Relaxed point defects in ZrO2 (P21/c)

Each is one defect in a periodic cell, named by the atoms that it adds and removes. Nearby atoms may have rearranged, and its site needn't be the most stable one. Unless it was free, the lattice is the bulk crystal's, which may come from another functional.

Cl in place of one O atom (ClO47Zr24, charge +1), loosely relaxed in HSE06:
72
Lattice="6.0163 -5.2254 -5.2712 6.0163 5.2254 -5.2712 3.4307 0 10.5131" pbc="T T T"
O 8.547 0.874 -7.101
Zr 10.268 -0.212 -6.826
Zr 7.323 -2.799 -6.364
Zr 7.362 2.387 -6.4
O 9.069 -1.731 -6.084
O 10.872 1.322 -5.396
O 11.404 -1.241 -5.198
O 6.259 3.953 -5.2
O 6.248 -1.272 -5.139
O 8.087 -3.492 -4.404
O 8.065 1.777 -4.44
Zr 9.834 -2.385 -4.194
Zr 9.786 2.82 -4.161
Zr 12.072 0.237 -3.78
Zr 6.912 0.219 -3.745
O 8.644 -0.864 -3.468
O 5.425 -3.836 -2.77
O 10.476 1.316 -2.757
O 5.344 1.361 -2.764
O 10.972 -1.363 -2.56
O 5.821 3.865 -2.58
O 5.771 -1.274 -2.514
O 7.636 0.811 -1.799
O 12.805 0.774 -1.833
O 2.48 0.899 -1.819
Zr 9.403 -0.231 -1.561
Zr 14.565 -0.23 -1.606
Zr 4.193 -0.136 -1.545
Cl 7.449 -4.707 -1.299
Zr 6.528 2.408 -1.14
Zr 6.318 -2.573 -1.012
O 8.197 -1.817 -0.868
O 8.407 3.317 -0.919
O 3.063 -1.725 -0.819
O 10.108 1.223 -0.125
O 4.933 1.318 -0.139
O 10.521 -1.301 0.078
O 5.326 -1.179 0.115
O 12.423 1.714 0.788
O 7.23 1.817 0.81
O 7.094 -3.277 0.977
Zr 8.934 -2.401 1.097
Zr 9.006 2.815 1.054
Zr 0.871 0.165 1.42
Zr 11.208 0.193 1.504
Zr 6.107 0.276 1.503
O 7.852 -0.768 1.742
O 7.831 4.407 1.702
O 12.956 -0.868 1.78
O 2.667 -0.82 1.848
O 9.621 -3.871 2.482
O 4.485 1.312 2.511
O 9.654 1.348 2.488
O 5.074 -1.417 2.693
O 10.109 -1.346 2.729
O 10.124 3.877 2.696
O 6.779 0.838 3.447
Zr 3.691 -0.354 3.732
Zr 8.538 -0.209 3.707
Zr 5.687 -2.916 4.142
Zr 5.628 2.414 4.154
O 7.404 -1.792 4.39
O 7.382 3.449 4.387
O 9.212 -3.978 5.099
O 4.073 1.214 5.132
O 9.214 1.263 5.11
O 4.641 -1.309 5.357
O 6.37 1.762 6.065
Zr 8.095 -2.387 6.342
Zr 8.104 2.817 6.324
Zr 5.194 0.232 6.777
O 6.921 -0.85 7.053

Cl in place of one O atom (ClO47Zr24, atomic moments summing to 0.7 μB), loosely relaxed in HSE06:
72
Lattice="6.0163 -5.2254 -5.2712 6.0163 5.2254 -5.2712 3.4307 0 10.5131" pbc="T T T"
O 8.542 0.859 -7.103
Zr 10.284 -0.216 -6.827
Zr 7.324 -2.8 -6.371
Zr 7.376 2.38 -6.391
O 9.073 -1.733 -6.089
O 10.79 1.226 -5.349
O 11.427 -1.26 -5.201
O 6.265 3.958 -5.202
O 6.258 -1.273 -5.149
O 8.09 -3.487 -4.414
O 8.058 1.788 -4.44
Zr 9.836 -2.388 -4.2
Zr 9.852 2.81 -4.205
Zr 12.055 0.219 -3.768
Zr 6.919 0.218 -3.746
O 8.651 -0.863 -3.465
O 5.379 -3.868 -2.791
O 5.343 1.364 -2.768
O 10.494 1.319 -2.731
O 10.975 -1.368 -2.56
O 5.829 3.863 -2.581
O 5.748 -1.28 -2.544
O 7.63 0.813 -1.802
O 12.813 0.764 -1.819
O 2.476 0.891 -1.817
Zr 14.577 -0.231 -1.606
Zr 4.216 -0.129 -1.555
Zr 9.387 -0.249 -1.544
Cl 7.477 -4.674 -1.335
Zr 6.533 2.415 -1.144
Zr 6.254 -2.613 -0.986
O 3.094 -1.752 -0.855
O 8.408 3.316 -0.915
O 8.198 -1.768 -0.814
O 4.925 1.363 -0.154
O 10.103 1.216 -0.112
O 10.543 -1.308 0.087
O 5.32 -1.068 0.114
O 12.418 1.716 0.793
O 7.237 1.817 0.811
O 7.069 -3.294 0.983
Zr 8.911 -2.386 1.083
Zr 9.012 2.814 1.059
Zr 0.891 0.166 1.426
Zr 11.21 0.19 1.507
Zr 6.097 0.288 1.497
O 7.834 4.402 1.709
O 12.951 -0.881 1.773
O 2.672 -0.827 1.833
O 7.84 -0.77 1.768
O 9.617 -3.872 2.476
O 4.49 1.316 2.504
O 9.652 1.347 2.495
O 5.09 -1.42 2.693
O 10.104 -1.346 2.727
O 10.131 3.875 2.697
O 6.78 0.84 3.465
Zr 3.688 -0.365 3.716
Zr 8.533 -0.211 3.716
Zr 5.684 -2.923 4.145
Zr 5.623 2.409 4.16
O 7.407 -1.801 4.393
O 7.389 3.444 4.385
O 9.222 -3.976 5.093
O 4.083 1.208 5.129
O 9.21 1.261 5.113
O 4.637 -1.318 5.359
O 6.375 1.764 6.072
Zr 8.111 2.819 6.319
Zr 8.106 -2.387 6.354
Zr 5.192 0.229 6.772
O 6.913 -0.841 7.036

Cl in place of one O atom (ClO47Zr24, charge -1), loosely relaxed in HSE06:
72
Lattice="6.0163 -5.2254 -5.2712 6.0163 5.2254 -5.2712 3.4307 0 10.5131" pbc="T T T"
O 8.581 0.914 -7.121
Zr 10.372 -0.185 -6.799
Zr 7.37 -2.838 -6.408
Zr 7.364 2.375 -6.388
O 9.088 -1.701 -6.085
O 10.728 1.301 -5.295
O 11.426 -1.321 -5.167
O 6.238 3.964 -5.175
O 6.273 -1.29 -5.145
O 8.193 -3.656 -4.694
O 8.053 1.761 -4.473
Zr 9.821 -2.41 -4.221
Zr 9.779 2.826 -4.131
Zr 12.06 0.206 -3.804
Zr 6.911 0.22 -3.74
O 8.611 -0.893 -3.451
O 5.328 -3.86 -2.801
O 5.335 1.338 -2.777
O 10.499 1.33 -2.74
O 5.836 3.841 -2.564
O 10.959 -1.355 -2.547
O 5.756 -1.304 -2.491
Cl 8.242 -3.53 -2.164
O 2.546 0.933 -1.942
O 12.843 0.859 -1.877
O 7.716 0.953 -1.908
Zr 14.562 -0.221 -1.583
Zr 4.21 -0.189 -1.54
Zr 9.382 -0.237 -1.546
Zr 6.498 2.388 -1.135
Zr 6.299 -2.792 -0.968
O 3.013 -1.681 -0.781
O 8.216 3.507 -0.782
O 8.049 -1.462 -0.616
O 4.949 1.276 -0.171
O 10.095 1.237 -0.124
O 10.548 -1.305 0.08
O 5.295 -1.244 0.159
O 7.221 -3.451 0.823
O 7.304 1.675 0.752
O 12.422 1.702 0.773
Zr 8.957 -2.354 1.078
Zr 8.984 2.813 1.091
Zr 0.853 0.188 1.486
Zr 6.121 0.205 1.497
Zr 11.243 0.2 1.521
O 12.961 -0.893 1.796
O 7.781 4.324 1.793
O 2.572 -0.887 1.936
O 7.768 -0.946 1.932
O 4.655 1.294 2.442
O 9.634 -3.881 2.474
O 9.658 1.33 2.495
O 10.131 -1.332 2.713
O 10.111 3.881 2.719
O 4.981 -1.389 2.763
O 6.878 0.886 3.429
Zr 8.555 -0.239 3.743
Zr 3.497 -0.33 3.751
Zr 5.653 2.383 4.112
Zr 5.66 -2.895 4.158
O 7.361 3.49 4.416
O 7.353 -1.738 4.47
O 9.197 -3.949 5.104
O 4.09 1.23 5.118
O 9.213 1.261 5.12
O 4.556 -1.321 5.376
O 6.397 1.725 6.016
Zr 8.104 2.818 6.331
Zr 8.116 -2.379 6.356
Zr 5.198 0.224 6.751
O 6.886 -0.9 7.07

F in place of one O atom (FO47Zr24, atomic moments summing to 0.7 μB), relaxed in HSE06:
72
Lattice="6.0163 -5.2254 -5.2712 6.0163 5.2254 -5.2712 3.4307 0 10.5131" pbc="T T T"
O 8.561 0.9 -7.109
Zr 10.312 -0.198 -6.798
Zr 7.359 -2.816 -6.378
Zr 7.36 2.376 -6.378
O 9.087 -1.732 -6.081
O 10.768 1.281 -5.319
O 6.256 -1.274 -5.152
O 11.408 -1.285 -5.166
O 6.241 3.959 -5.176
O 8.098 -3.5 -4.45
O 8.056 1.769 -4.445
Zr 9.824 -2.391 -4.184
Zr 9.816 2.823 -4.17
Zr 12.049 0.215 -3.772
Zr 6.911 0.216 -3.736
O 8.641 -0.871 -3.454
O 5.433 -3.888 -2.775
O 5.343 1.365 -2.757
O 10.502 1.341 -2.736
O 10.966 -1.356 -2.538
O 5.787 -1.318 -2.532
O 5.869 3.905 -2.537
O 12.842 0.87 -1.867
F 7.78 -4.316 -1.843
O 2.514 0.887 -1.831
O 7.667 0.876 -1.824
Zr 14.553 -0.224 -1.589
Zr 4.237 -0.206 -1.536
Zr 9.389 -0.236 -1.541
Zr 6.499 2.406 -1.122
Zr 6.388 -2.804 -1.033
O 8.227 -1.763 -0.83
O 3.046 -1.715 -0.798
O 8.232 3.526 -0.824
O 4.928 1.284 -0.135
O 10.086 1.253 -0.121
O 10.553 -1.286 0.103
O 5.367 -1.239 0.115
O 7.226 -3.502 0.786
O 7.259 1.736 0.781
O 12.43 1.704 0.78
Zr 8.961 -2.399 1.065
Zr 8.978 2.828 1.084
Zr 0.884 0.176 1.445
Zr 6.073 0.236 1.502
Zr 11.224 0.206 1.519
O 7.777 -0.891 1.805
O 12.958 -0.887 1.809
O 7.779 4.333 1.796
O 2.623 -0.853 1.86
O 9.643 -3.882 2.474
O 4.49 1.325 2.496
O 9.647 1.336 2.491
O 4.985 -1.363 2.748
O 10.109 -1.343 2.73
O 10.11 3.873 2.718
O 6.813 0.879 3.416
Zr 3.511 -0.288 3.731
Zr 8.535 -0.226 3.712
Zr 5.628 2.397 4.144
Zr 5.654 -2.877 4.161
O 7.363 -1.741 4.447
O 7.353 3.488 4.432
O 9.222 -3.965 5.096
O 4.064 1.235 5.12
O 9.201 1.26 5.116
O 4.555 -1.293 5.366
O 6.381 1.732 6.051
Zr 8.099 2.828 6.341
Zr 8.124 -2.389 6.355
Zr 5.202 0.218 6.783
O 6.905 -0.891 7.075

Sb in place of one Zr atom (O48SbZr23, charge +1), loosely relaxed in r2SCAN:
72
Lattice="6.0163 -5.2254 -5.2712 6.0163 5.2254 -5.2712 3.4307 0 10.5131" pbc="T T T"
O 8.553 0.893 -7.092
Zr 10.238 -0.241 -6.787
Zr 7.321 -2.839 -6.386
Zr 7.365 2.397 -6.38
O 9.062 -1.764 -6.057
O 10.92 1.279 -5.43
O 11.391 -1.279 -5.169
O 6.248 -1.25 -5.158
O 6.297 4.07 -5.079
O 8.105 1.738 -4.459
O 8.041 -3.565 -4.436
Zr 9.824 -2.415 -4.156
Zr 9.83 2.824 -4.186
Zr 12.074 0.214 -3.77
Zr 6.916 0.224 -3.74
O 8.635 -0.895 -3.459
O 5.412 -3.943 -2.827
O 10.496 1.337 -2.784
O 5.345 1.373 -2.741
O 5.807 -1.359 -2.524
O 10.982 -1.353 -2.545
O 5.897 3.937 -2.543
O 7.664 -4.373 -1.873
O 12.818 0.877 -1.852
O 2.515 0.884 -1.821
O 7.673 0.867 -1.826
Zr 9.412 -0.218 -1.55
Zr 14.549 -0.19 -1.556
Zr 4.243 -0.208 -1.531
Zr 6.492 -2.81 -1.113
Zr 6.509 2.389 -1.096
O 3.063 -1.728 -0.813
O 8.227 -1.747 -0.837
O 8.228 3.492 -0.824
O 4.91 1.266 -0.112
O 10.067 1.27 -0.14
O 5.4 -1.275 0.107
O 10.558 -1.267 0.09
O 7.248 -3.5 0.774
O 7.245 1.737 0.803
O 12.4 1.729 0.784
Zr 8.973 -2.387 1.084
Zr 8.976 2.835 1.099
Zr 6.057 0.219 1.516
Zr 11.21 0.217 1.501
Sb 0.921 0.189 1.602
O 2.596 -0.854 1.802
O 7.78 -0.881 1.803
O 12.94 -0.895 1.827
O 7.786 4.353 1.798
O 9.627 -3.876 2.492
O 4.476 1.339 2.518
O 9.648 1.341 2.496
O 4.919 -1.343 2.734
O 10.117 -1.34 2.725
O 10.109 3.887 2.754
O 6.81 0.877 3.432
Zr 8.544 -0.207 3.714
Zr 3.417 -0.22 3.757
Zr 5.621 -2.836 4.143
Zr 5.64 2.4 4.147
O 7.355 -1.737 4.426
O 7.405 3.479 4.439
O 9.199 -3.945 5.121
O 4.054 1.27 5.135
O 9.213 1.306 5.128
O 4.541 -1.269 5.38
O 6.382 1.748 6.065
Zr 8.102 -2.381 6.327
Zr 8.104 2.834 6.354
Zr 5.199 0.224 6.785
O 6.924 -0.868 7.063

Sb in place of one Zr atom (O48SbZr23, charge -1), loosely relaxed in r2SCAN:
72
Lattice="6.0163 -5.2254 -5.2712 6.0163 5.2254 -5.2712 3.4307 0 10.5131" pbc="T T T"
O 8.495 0.833 -7.058
Zr 10.269 -0.214 -6.803
Zr 7.343 -2.829 -6.377
Zr 7.334 2.405 -6.376
O 9.079 -1.726 -6.082
O 10.926 1.254 -5.338
O 6.181 3.842 -5.288
O 6.269 -1.263 -5.149
O 11.425 -1.266 -5.138
O 8.116 -3.412 -4.459
O 8.085 1.782 -4.426
Zr 9.847 -2.371 -4.172
Zr 9.857 2.805 -4.169
Zr 6.917 0.22 -3.746
Zr 12.075 0.218 -3.732
O 8.675 -0.838 -3.46
O 5.343 1.31 -2.76
O 10.491 1.35 -2.738
O 5.232 -3.789 -2.628
O 5.871 -1.322 -2.52
O 10.978 -1.331 -2.518
O 5.741 3.788 -2.46
O 7.712 -4.332 -1.777
O 2.524 0.865 -1.807
O 7.676 0.876 -1.811
O 12.82 0.871 -1.83
Zr 4.258 -0.228 -1.537
Zr 9.4 -0.215 -1.529
Zr 14.578 -0.215 -1.547
Zr 6.467 -2.825 -1.094
Zr 6.48 2.377 -1.102
O 3.072 -1.749 -0.814
O 8.222 -1.737 -0.826
O 8.227 3.49 -0.836
O 4.914 1.261 -0.115
O 10.066 1.273 -0.119
O 5.404 -1.274 0.109
O 10.541 -1.263 0.112
O 7.234 -3.474 0.825
O 7.24 1.747 0.826
O 12.387 1.751 0.817
Zr 8.974 -2.393 1.092
Zr 8.977 2.835 1.088
Zr 6.059 0.22 1.531
Zr 11.215 0.222 1.525
Sb 1.047 0.215 1.597
O 7.793 -0.866 1.8
O 12.94 -0.859 1.786
O 2.786 -0.837 1.836
O 7.797 4.356 1.803
O 9.663 -3.889 2.462
O 4.492 1.355 2.516
O 9.62 1.354 2.503
O 10.107 -1.347 2.732
O 10.146 3.884 2.688
O 5.028 -1.351 2.758
O 6.814 0.883 3.441
Zr 8.54 -0.223 3.733
Zr 3.447 -0.226 3.765
Zr 5.648 -2.837 4.165
Zr 5.63 2.408 4.156
O 7.289 3.532 4.44
O 7.337 -1.703 4.452
O 9.115 -3.853 5.003
O 9.2 1.236 5.136
O 4.063 1.272 5.145
O 4.544 -1.265 5.367
O 6.392 1.741 6.069
Zr 8.119 2.844 6.345
Zr 8.143 -2.418 6.36
Zr 5.22 0.216 6.781
O 6.949 -0.88 7.071

Sb in place of one Zr atom (O48SbZr23, atomic moments summing to 0.9 μB), loosely relaxed in r2SCAN:
72
Lattice="6.0163 -5.2254 -5.2712 6.0163 5.2254 -5.2712 3.4307 0 10.5131" pbc="T T T"
O 8.524 0.863 -7.067
Zr 10.256 -0.224 -6.792
Zr 7.332 -2.833 -6.375
Zr 7.348 2.406 -6.37
O 9.077 -1.747 -6.071
O 10.922 1.269 -5.377
O 6.26 -1.251 -5.151
O 11.41 -1.269 -5.151
O 6.246 3.947 -5.183
O 8.075 -3.47 -4.436
O 8.093 1.765 -4.435
Zr 9.836 -2.392 -4.161
Zr 9.844 2.814 -4.174
Zr 6.918 0.225 -3.738
Zr 12.077 0.216 -3.746
O 8.659 -0.859 -3.459
O 10.496 1.344 -2.756
O 5.334 -3.864 -2.717
O 5.345 1.347 -2.745
O 5.84 -1.334 -2.518
O 10.982 -1.342 -2.527
O 5.834 3.869 -2.502
O 7.686 -4.359 -1.818
O 2.518 0.873 -1.807
O 7.674 0.871 -1.812
O 12.822 0.875 -1.837
Zr 4.249 -0.215 -1.53
Zr 9.408 -0.215 -1.536
Zr 14.569 -0.201 -1.545
Zr 6.478 -2.813 -1.099
Zr 6.496 2.385 -1.096
O 3.075 -1.744 -0.814
O 8.227 -1.745 -0.831
O 8.231 3.489 -0.826
O 4.913 1.265 -0.109
O 10.068 1.272 -0.124
O 5.404 -1.272 0.112
O 10.552 -1.265 0.106
O 7.242 -3.486 0.802
O 7.243 1.743 0.819
O 12.396 1.743 0.807
Zr 8.975 -2.389 1.091
Zr 8.978 2.836 1.098
Zr 6.059 0.221 1.527
Zr 11.215 0.222 1.519
Sb 0.978 0.202 1.613
O 7.787 -0.873 1.805
O 12.945 -0.874 1.81
O 2.689 -0.848 1.826
O 7.793 4.356 1.804
O 9.647 -3.88 2.479
O 4.484 1.347 2.52
O 9.636 1.349 2.504
O 4.973 -1.347 2.749
O 10.114 -1.341 2.733
O 10.127 3.886 2.724
O 6.812 0.881 3.44
Zr 8.542 -0.214 3.728
Zr 3.438 -0.225 3.766
Zr 5.637 -2.838 4.16
Zr 5.636 2.405 4.155
O 7.345 -1.717 4.444
O 7.353 3.501 4.439
O 9.149 -3.89 5.06
O 4.06 1.271 5.144
O 9.206 1.273 5.135
O 4.545 -1.266 5.378
O 6.388 1.746 6.07
Zr 8.127 -2.399 6.347
Zr 8.117 2.843 6.352
Zr 5.213 0.221 6.788
O 6.939 -0.871 7.07

Sb in place of one Zr atom (O48SbZr23, charge +1), loosely relaxed in HSE06:
72
Lattice="6.0163 -5.2254 -5.2712 6.0163 5.2254 -5.2712 3.4307 0 10.5131" pbc="T T T"
O 8.582 0.92 -7.129
Zr 10.227 -0.269 -6.774
Zr 7.391 2.384 -6.396
O 9.025 -1.741 -6.002
O 10.941 1.275 -5.464
O 6.228 -1.21 -5.158
O 11.359 -1.296 -5.147
O 6.264 4.178 -5.026
O 8 -3.643 -4.463
O 8.139 1.699 -4.498
Zr 9.84 2.817 -4.188
Zr 9.804 -2.426 -4.15
Zr 12.078 0.211 -3.777
Zr 6.925 0.234 -3.743
O 8.603 -0.945 -3.419
O 5.456 -3.971 -2.894
O 10.503 1.324 -2.805
O 5.368 1.367 -2.757
O 5.791 -1.37 -2.515
O 10.962 -1.357 -2.535
O 5.891 3.928 -2.495
O 2.538 0.917 -1.856
O 7.697 0.891 -1.855
O 12.82 0.91 -1.898
O 7.695 -4.367 -1.849
Zr 9.411 -0.224 -1.552
Zr 14.543 -0.156 -1.562
Zr 4.237 -0.217 -1.539
Zr 6.502 -2.808 -1.111
Zr 6.52 2.374 -1.086
O 3.048 -1.698 -0.774
O 8.21 -1.722 -0.805
O 8.215 3.512 -0.781
O 10.083 1.268 -0.153
O 4.92 1.261 -0.12
O 5.393 -1.284 0.118
O 10.547 -1.27 0.1
O 7.261 -3.519 0.755
O 7.264 1.704 0.778
O 12.423 1.696 0.751
Zr 8.97 -2.384 1.082
Zr 8.968 2.84 1.111
Zr 6.058 0.219 1.515
Zr 11.218 0.217 1.493
Sb 0.958 0.142 1.681
O 7.763 -0.904 1.833
O 7.761 4.327 1.824
O 2.587 -0.927 1.875
O 12.914 -0.944 1.88
O 9.658 -3.889 2.442
O 4.481 1.322 2.503
O 9.674 1.331 2.477
O 4.917 -1.351 2.748
O 10.093 -1.34 2.73
O 10.091 3.885 2.784
O 6.837 0.93 3.389
Zr 8.537 -0.198 3.712
Zr 3.441 -0.233 3.782
Zr 5.625 -2.843 4.148
Zr 10.735 -2.849 4.106
Zr 5.652 2.405 4.148
O 7.297 -1.66 4.461
O 7.392 3.534 4.481
O 9.099 -3.802 4.963
O 4.092 1.275 5.119
O 9.234 1.354 5.11
O 4.524 -1.279 5.406
O 6.42 1.72 6.028
Zr 8.118 -2.385 6.295
Zr 8.102 2.847 6.352
Zr 5.226 0.224 6.781
O 6.907 -0.904 7.097

Sb in place of one Zr atom (O48SbZr23, atomic moments summing to 0.9 μB), loosely relaxed in HSE06:
72
Lattice="6.0163 -5.2254 -5.2712 6.0163 5.2254 -5.2712 3.4307 0 10.5131" pbc="T T T"
O 8.531 0.87 -7.078
Zr 10.255 -0.225 -6.792
Zr 7.331 -2.832 -6.376
Zr 7.349 2.405 -6.368
O 9.072 -1.743 -6.059
O 10.931 1.269 -5.382
O 6.238 3.947 -5.181
O 6.252 -1.253 -5.146
O 11.402 -1.271 -5.147
O 8.08 -3.483 -4.445
O 8.1 1.756 -4.445
Zr 9.836 -2.39 -4.163
Zr 9.844 2.81 -4.179
Zr 6.918 0.222 -3.736
Zr 12.079 0.215 -3.745
O 8.653 -0.868 -3.448
O 10.505 1.343 -2.761
O 5.344 -3.862 -2.721
O 5.354 1.348 -2.748
O 5.83 -1.334 -2.512
O 10.973 -1.342 -2.521
O 5.827 3.87 -2.496
O 7.69 -4.354 -1.827
O 2.522 0.879 -1.816
O 7.679 0.877 -1.822
O 12.826 0.882 -1.847
Zr 14.567 -0.2 -1.55
Zr 4.247 -0.215 -1.532
Zr 9.405 -0.214 -1.539
Zr 6.477 -2.811 -1.093
Zr 6.499 2.388 -1.095
O 3.07 -1.738 -0.803
O 8.222 -1.739 -0.821
O 8.229 3.496 -0.816
O 4.921 1.267 -0.114
O 10.077 1.272 -0.129
O 5.394 -1.272 0.117
O 10.543 -1.264 0.11
O 7.247 -3.492 0.791
O 7.248 1.738 0.807
O 12.401 1.736 0.797
Zr 8.973 -2.389 1.089
Zr 8.976 2.837 1.096
Zr 6.061 0.222 1.529
Zr 11.216 0.222 1.522
Sb 0.986 0.2 1.626
O 2.681 -0.86 1.84
O 7.782 -0.879 1.815
O 12.941 -0.88 1.821
O 7.787 4.349 1.813
O 9.655 -3.881 2.473
O 4.491 1.345 2.515
O 9.644 1.349 2.498
O 10.103 -1.341 2.737
O 10.119 3.886 2.729
O 4.961 -1.346 2.752
O 6.817 0.887 3.429
Zr 8.542 -0.212 3.727
Zr 3.439 -0.223 3.769
Zr 5.638 -2.837 4.163
Zr 5.639 2.404 4.159
O 7.347 3.51 4.45
O 7.339 -1.71 4.451
O 9.153 -3.884 5.049
O 4.069 1.273 5.14
O 9.215 1.274 5.131
O 4.537 -1.267 5.383
O 6.394 1.741 6.061
Zr 8.126 -2.398 6.343
Zr 8.117 2.843 6.349
Zr 5.214 0.222 6.788
O 6.934 -0.877 7.081

Sb in place of one Zr atom (O48SbZr23, charge -1), relaxed in HSE06:
72
Lattice="6.0163 -5.2254 -5.2712 6.0163 5.2254 -5.2712 3.4307 0 10.5131" pbc="T T T"
O 8.503 0.846 -7.076
Zr 10.264 -0.213 -6.808
Zr 7.341 -2.827 -6.376
Zr 7.333 2.407 -6.374
O 9.074 -1.718 -6.065
O 10.937 1.257 -5.338
O 6.155 3.813 -5.317
O 6.259 -1.271 -5.139
O 11.418 -1.264 -5.129
O 8.13 -3.427 -4.464
O 8.093 1.77 -4.438
Zr 9.851 -2.364 -4.173
Zr 9.854 2.8 -4.175
Zr 6.917 0.217 -3.741
Zr 12.08 0.219 -3.728
O 8.665 -0.852 -3.445
O 5.352 1.306 -2.766
O 10.502 1.347 -2.745
O 5.24 -3.776 -2.618
O 5.859 -1.315 -2.51
O 10.967 -1.33 -2.511
O 5.716 3.775 -2.444
O 7.724 -4.319 -1.798
O 2.528 0.878 -1.817
O 7.682 0.887 -1.824
O 12.829 0.887 -1.848
Zr 4.252 -0.225 -1.539
Zr 9.395 -0.213 -1.532
Zr 14.577 -0.216 -1.55
Zr 6.462 -2.817 -1.088
Zr 6.481 2.378 -1.103
O 3.066 -1.741 -0.801
O 8.214 -1.727 -0.815
O 8.223 3.504 -0.824
O 4.925 1.264 -0.121
O 10.076 1.275 -0.126
O 5.394 -1.277 0.114
O 10.527 -1.265 0.119
O 7.248 -3.493 0.802
O 7.249 1.734 0.812
O 12.398 1.735 0.8
Zr 8.97 -2.392 1.088
Zr 8.974 2.836 1.085
Zr 6.063 0.222 1.534
Zr 11.216 0.223 1.527
Sb 1.083 0.23 1.614
O 7.782 -0.882 1.816
O 12.929 -0.869 1.8
O 7.788 4.341 1.817
O 2.788 -0.846 1.854
O 9.671 -3.888 2.451
O 4.504 1.355 2.51
O 9.628 1.354 2.495
O 10.094 -1.346 2.739
O 10.135 3.887 2.686
O 5.017 -1.349 2.766
O 6.824 0.897 3.427
Zr 8.537 -0.224 3.734
Zr 3.456 -0.228 3.77
Zr 5.651 -2.839 4.166
Zr 5.634 2.409 4.16
O 7.328 -1.692 4.466
O 7.269 3.552 4.455
O 9.118 -3.84 4.983
O 9.213 1.227 5.131
O 4.075 1.272 5.14
O 4.536 -1.266 5.371
O 6.4 1.728 6.054
Zr 8.118 2.847 6.34
Zr 8.141 -2.422 6.359
Zr 5.224 0.217 6.786
O 6.939 -0.894 7.088

Te in place of one Zr atom (O48TeZr23, charge +2), loosely relaxed in r2SCAN:
72
Lattice="6.0163 -5.2254 -5.2712 6.0163 5.2254 -5.2712 3.4307 0 10.5131" pbc="T T T"
O 8.576 0.912 -7.109
Zr 10.199 -0.28 -6.761
Zr 7.388 2.39 -6.397
O 9.023 -1.769 -6.001
O 10.924 1.278 -5.466
O 11.369 -1.3 -5.164
O 6.239 -1.21 -5.173
O 6.306 4.221 -5.003
O 8.122 1.724 -4.473
O 7.951 -3.673 -4.419
Zr 9.85 2.79 -4.202
Zr 9.831 -2.424 -4.137
Zr 12.082 0.208 -3.792
Zr 6.917 0.228 -3.741
O 8.61 -0.94 -3.441
O 5.481 -3.991 -2.905
O 10.489 1.316 -2.808
O 5.357 1.387 -2.735
O 10.983 -1.364 -2.558
O 5.794 -1.37 -2.533
O 5.948 3.957 -2.517
O 7.675 -4.399 -1.859
O 12.801 0.89 -1.889
O 2.517 0.906 -1.825
O 7.684 0.865 -1.832
Zr 9.421 -0.221 -1.557
Zr 14.536 -0.142 -1.566
Zr 4.232 -0.204 -1.536
Zr 6.492 -2.773 -1.107
Zr 6.534 2.363 -1.069
O 8.228 -1.75 -0.839
O 3.053 -1.704 -0.784
O 8.229 3.5 -0.802
O 4.906 1.255 -0.099
O 10.07 1.27 -0.147
O 5.409 -1.291 0.102
O 10.564 -1.267 0.082
O 7.254 -3.508 0.751
O 7.255 1.719 0.802
O 12.418 1.705 0.763
Zr 8.974 -2.384 1.075
Zr 8.976 2.835 1.119
Zr 6.055 0.21 1.519
Zr 11.214 0.215 1.485
Te 0.975 0.134 1.723
O 2.574 -0.885 1.85
O 7.771 -0.893 1.812
O 7.779 4.349 1.8
O 12.937 -0.926 1.873
O 9.639 -3.883 2.446
O 4.459 1.321 2.523
O 9.67 1.332 2.488
O 4.905 -1.355 2.728
O 10.109 -1.34 2.716
O 10.1 3.891 2.786
O 6.82 0.909 3.409
Zr 8.539 -0.189 3.708
Zr 3.47 -0.237 3.803
Zr 5.621 -2.844 4.14
Zr 10.708 -2.84 4.096
Zr 5.655 2.412 4.142
O 7.3 -1.668 4.442
O 7.425 3.512 4.465
O 9.086 -3.805 4.974
O 4.082 1.271 5.129
O 9.226 1.358 5.122
O 4.541 -1.278 5.4
O 6.404 1.739 6.052
Zr 8.105 -2.373 6.283
Zr 8.09 2.825 6.352
Zr 5.213 0.22 6.79
O 6.913 -0.882 7.083

Te in place of one Zr atom (O48TeZr23), loosely relaxed in r2SCAN:
72
Lattice="6.0163 -5.2254 -5.2712 6.0163 5.2254 -5.2712 3.4307 0 10.5131" pbc="T T T"
O 8.502 0.848 -7.066
Zr 10.243 -0.224 -6.798
Zr 7.312 -2.824 -6.392
Zr 7.324 2.409 -6.381
O 9.06 -1.744 -6.06
O 10.903 1.271 -5.357
O 6.202 3.874 -5.258
O 6.255 -1.263 -5.152
O 11.405 -1.262 -5.145
O 8.085 -3.475 -4.429
O 8.079 1.775 -4.432
Zr 9.853 -2.368 -4.161
Zr 9.835 2.794 -4.183
Zr 6.904 0.223 -3.747
Zr 12.075 0.218 -3.741
O 8.65 -0.862 -3.46
O 5.335 1.338 -2.755
O 10.486 1.342 -2.754
O 5.282 -3.81 -2.662
O 5.838 -1.314 -2.52
O 10.971 -1.337 -2.528
O 5.79 3.84 -2.48
O 7.685 -4.34 -1.85
O 2.505 0.877 -1.805
O 7.67 0.88 -1.821
O 12.822 0.883 -1.847
Zr 4.236 -0.209 -1.537
Zr 9.392 -0.215 -1.537
Zr 14.571 -0.212 -1.547
Zr 6.439 -2.787 -1.089
Zr 6.483 2.383 -1.107
O 3.063 -1.744 -0.814
O 8.207 -1.743 -0.837
O 8.22 3.509 -0.838
O 4.903 1.27 -0.113
O 10.061 1.273 -0.13
O 5.39 -1.272 0.108
O 10.528 -1.266 0.105
O 7.238 -3.501 0.778
O 7.237 1.744 0.811
O 12.387 1.741 0.803
Zr 8.96 -2.391 1.084
Zr 8.972 2.836 1.088
Zr 6.053 0.229 1.522
Zr 11.206 0.222 1.519
Te 1.051 0.247 1.636
O 7.768 -0.882 1.801
O 12.932 -0.872 1.806
O 2.697 -0.818 1.82
O 7.784 4.347 1.806
O 9.644 -3.881 2.464
O 4.472 1.35 2.515
O 9.617 1.351 2.496
O 4.961 -1.35 2.742
O 10.096 -1.343 2.728
O 10.129 3.887 2.693
O 6.799 0.885 3.431
Zr 8.528 -0.216 3.727
Zr 3.463 -0.231 3.775
Zr 5.636 -2.843 4.157
Zr 5.628 2.412 4.156
O 7.323 -1.7 4.448
O 7.299 3.531 4.443
O 9.125 -3.864 5.028
O 9.193 1.248 5.131
O 4.049 1.268 5.138
O 4.543 -1.265 5.366
O 6.383 1.745 6.063
Zr 8.119 -2.402 6.346
Zr 8.117 2.849 6.339
Zr 5.21 0.224 6.782
O 6.93 -0.874 7.072
